Relaxed structures: Mo6PtGa

In Mo6PtGa, every Mo atom was replaced by V, Nb or W. Each began in the structure of Mo6PtGa, and the atoms and the lattice relaxed within its symmetry.

Mo6PtGa (Pm-3), relaxed in LDA (GPAW):
{"group": "Pm-3", "cell": {"a": 4.901}, "sites": [["Ga", "1b", 0.5, 0.5, 0.5], ["Mo", "6f", 0, 0.5, 0.2545], ["Pt", "1a", 0, 0, 0]]}

Mo6PtGa (Pm-3), relaxed in r2SCAN+SOC (our DFT code):
{"group": "Pm-3", "cell": {"a": 4.964}, "sites": [["Ga", "1b", 0.5, 0.5, 0.5], ["Mo", "6f", 0, 0.5, 0.2546], ["Pt", "1a", 0, 0, 0]]}

Mo6PtGa (Pm-3), relaxed in OFR2 (VASP):
{"group": "Pm-3", "cell": {"a": 4.947}, "sites": [["Ga", "1b", 0.5, 0.5, 0.5], ["Mo", "6f", 0, 0.5, 0.2544], ["Pt", "1a", 0, 0, 0]]}

Mo6PtGa (Pm-3), relaxed in HSE06 (our DFT code):
{"group": "Pm-3", "cell": {"a": 4.94}, "sites": [["Ga", "1b", 0.5, 0.5, 0.5], ["Mo", "6f", 0, 0.5, 0.255], ["Pt", "1a", 0, 0, 0]]}

Mo6PtGa (Pm-3), relaxed in HISS+SOC (our DFT code):
{"group": "Pm-3", "cell": {"a": 4.925}, "sites": [["Ga", "1b", 0.5, 0.5, 0.5], ["Mo", "6f", 0, 0.5, 0.2551], ["Pt", "1a", 0, 0, 0]]}

V6PtGa (Pm-3), relaxed in LDA (GPAW):
{"group": "Pm-3", "cell": {"a": 4.701}, "sites": [["Ga", "1b", 0.5, 0.5, 0.5], ["Pt", "1a", 0, 0, 0], ["V", "6f", 0, 0.5, 0.2486]]}

V6PtGa (Pm-3), relaxed in OFR2 (VASP):
{"group": "Pm-3", "cell": {"a": 4.75}, "sites": [["Ga", "1b", 0.5, 0.5, 0.5], ["Pt", "1a", 0, 0, 0], ["V", "6f", 0, 0.5, 0.2481]]}

V6PtGa (Pm-3), relaxed in HISS+SOC (our DFT code):
{"group": "Pm-3", "cell": {"a": 4.732}, "sites": [["Ga", "1b", 0.5, 0.5, 0.5], ["Pt", "1a", 0, 0, 0], ["V", "6f", 0, 0.5, 0.2469]]}

Nb6PtGa (Pm-3), relaxed in LDA (GPAW):
{"group": "Pm-3", "cell": {"a": 5.082}, "sites": [["Ga", "1b", 0.5, 0.5, 0.5], ["Nb", "6f", 0, 0.5, 0.2471], ["Pt", "1a", 0, 0, 0]]}

Nb6PtGa (Pm-3), relaxed in r2SCAN+SOC (our DFT code):
{"group": "Pm-3", "cell": {"a": 5.168}, "sites": [["Ga", "1b", 0.5, 0.5, 0.5], ["Nb", "6f", 0, 0.5, 0.2468], ["Pt", "1a", 0, 0, 0]]}

Nb6PtGa (Pm-3), relaxed in OFR2 (VASP):
{"group": "Pm-3", "cell": {"a": 5.136}, "sites": [["Ga", "1b", 0.5, 0.5, 0.5], ["Nb", "6f", 0, 0.5, 0.2469], ["Pt", "1a", 0, 0, 0]]}

Nb6PtGa (Pm-3), relaxed in HSE06 (our DFT code):
{"group": "Pm-3", "cell": {"a": 5.15}, "sites": [["Ga", "1b", 0.5, 0.5, 0.5], ["Nb", "6f", 0, 0.5, 0.2467], ["Pt", "1a", 0, 0, 0]]}

Nb6PtGa (Pm-3), relaxed in HISS+SOC (our DFT code):
{"group": "Pm-3", "cell": {"a": 5.146}, "sites": [["Ga", "1b", 0.5, 0.5, 0.5], ["Nb", "6f", 0, 0.5, 0.2477], ["Pt", "1a", 0, 0, 0]]}

W6PtGa (Pm-3), relaxed in PBEsol (our DFT code):
{"group": "Pm-3", "cell": {"a": 4.969}, "sites": [["Ga", "1b", 0.5, 0.5, 0.5], ["Pt", "1a", 0, 0, 0], ["W", "6f", 0, 0.5, 0.2531]]}

W6PtGa (Pm-3), relaxed in LDA (GPAW):
{"group": "Pm-3", "cell": {"a": 4.935}, "sites": [["Ga", "1b", 0.5, 0.5, 0.5], ["Pt", "1a", 0, 0, 0], ["W", "6f", 0, 0.5, 0.2531]]}

W6PtGa (Pm-3), relaxed in r2SCAN+SOC (our DFT code):
{"group": "Pm-3", "cell": {"a": 4.988}, "sites": [["Ga", "1b", 0.5, 0.5, 0.5], ["Pt", "1a", 0, 0, 0], ["W", "6f", 0, 0.5, 0.253]]}

W6PtGa (Pm-3), relaxed in OFR2 (VASP):
{"group": "Pm-3", "cell": {"a": 4.974}, "sites": [["Ga", "1b", 0.5, 0.5, 0.5], ["Pt", "1a", 0, 0, 0], ["W", "6f", 0, 0.5, 0.2532]]}

W6PtGa (Pm-3), relaxed in HSE06 (our DFT code):
{"group": "Pm-3", "cell": {"a": 4.977}, "sites": [["Ga", "1b", 0.5, 0.5, 0.5], ["Pt", "1a", 0, 0, 0], ["W", "6f", 0, 0.5, 0.2536]]}

W6PtGa (Pm-3), relaxed in HISS+SOC (our DFT code):
{"group": "Pm-3", "cell": {"a": 4.966}, "sites": [["Ga", "1b", 0.5, 0.5, 0.5], ["Pt", "1a", 0, 0, 0], ["W", "6f", 0, 0.5, 0.2529]]}

Nb6PtGa (Pm-3), held on the lattice of Mo6PtGa, relaxed in r2SCAN (our DFT code):
{"group": "Pm-3", "cell": {"a": 4.964}, "sites": [["Ga", "1b", 0.5, 0.5, 0.5], ["Nb", "6f", 0, 0.5, 0.2484], ["Pt", "1a", 0, 0, 0]]}

Nb6PtGa (Pm-3), held on the lattice of Mo6PtGa, relaxed in PBEsol (our DFT code):
{"group": "Pm-3", "cell": {"a": 4.937}, "sites": [["Ga", "1b", 0.5, 0.5, 0.5], ["Nb", "6f", 0, 0.5, 0.249], ["Pt", "1a", 0, 0, 0]]}

Nb6PtGa (Pm-3), held on the lattice of Mo6PtGa, relaxed in LDA (GPAW):
{"group": "Pm-3", "cell": {"a": 4.901}, "sites": [["Ga", "1b", 0.5, 0.5, 0.5], ["Nb", "6f", 0, 0.5, 0.2489], ["Pt", "1a", 0, 0, 0]]}

Nb6PtGa (Pm-3), held on the lattice of Mo6PtGa, relaxed in r2SCAN+SOC (our DFT code):
{"group": "Pm-3", "cell": {"a": 4.964}, "sites": [["Ga", "1b", 0.5, 0.5, 0.5], ["Nb", "6f", 0, 0.5, 0.2484], ["Pt", "1a", 0, 0, 0]]}

Nb6PtGa (Pm-3), held on the lattice of Mo6PtGa, relaxed in OFR2 (VASP):
{"group": "Pm-3", "cell": {"a": 4.947}, "sites": [["Ga", "1b", 0.5, 0.5, 0.5], ["Nb", "6f", 0, 0.5, 0.2488], ["Pt", "1a", 0, 0, 0]]}

Nb6PtGa (Pm-3), held on the lattice of Mo6PtGa, relaxed in HSE06 (our DFT code):
{"group": "Pm-3", "cell": {"a": 4.94}, "sites": [["Ga", "1b", 0.5, 0.5, 0.5], ["Nb", "6f", 0, 0.5, 0.2457], ["Pt", "1a", 0, 0, 0]]}

Nb6PtGa (Pm-3), held on the lattice of Mo6PtGa, relaxed in HISS+SOC (our DFT code):
{"group": "Pm-3", "cell": {"a": 4.925}, "sites": [["Ga", "1b", 0.5, 0.5, 0.5], ["Nb", "6f", 0, 0.5, 0.2466], ["Pt", "1a", 0, 0, 0]]}
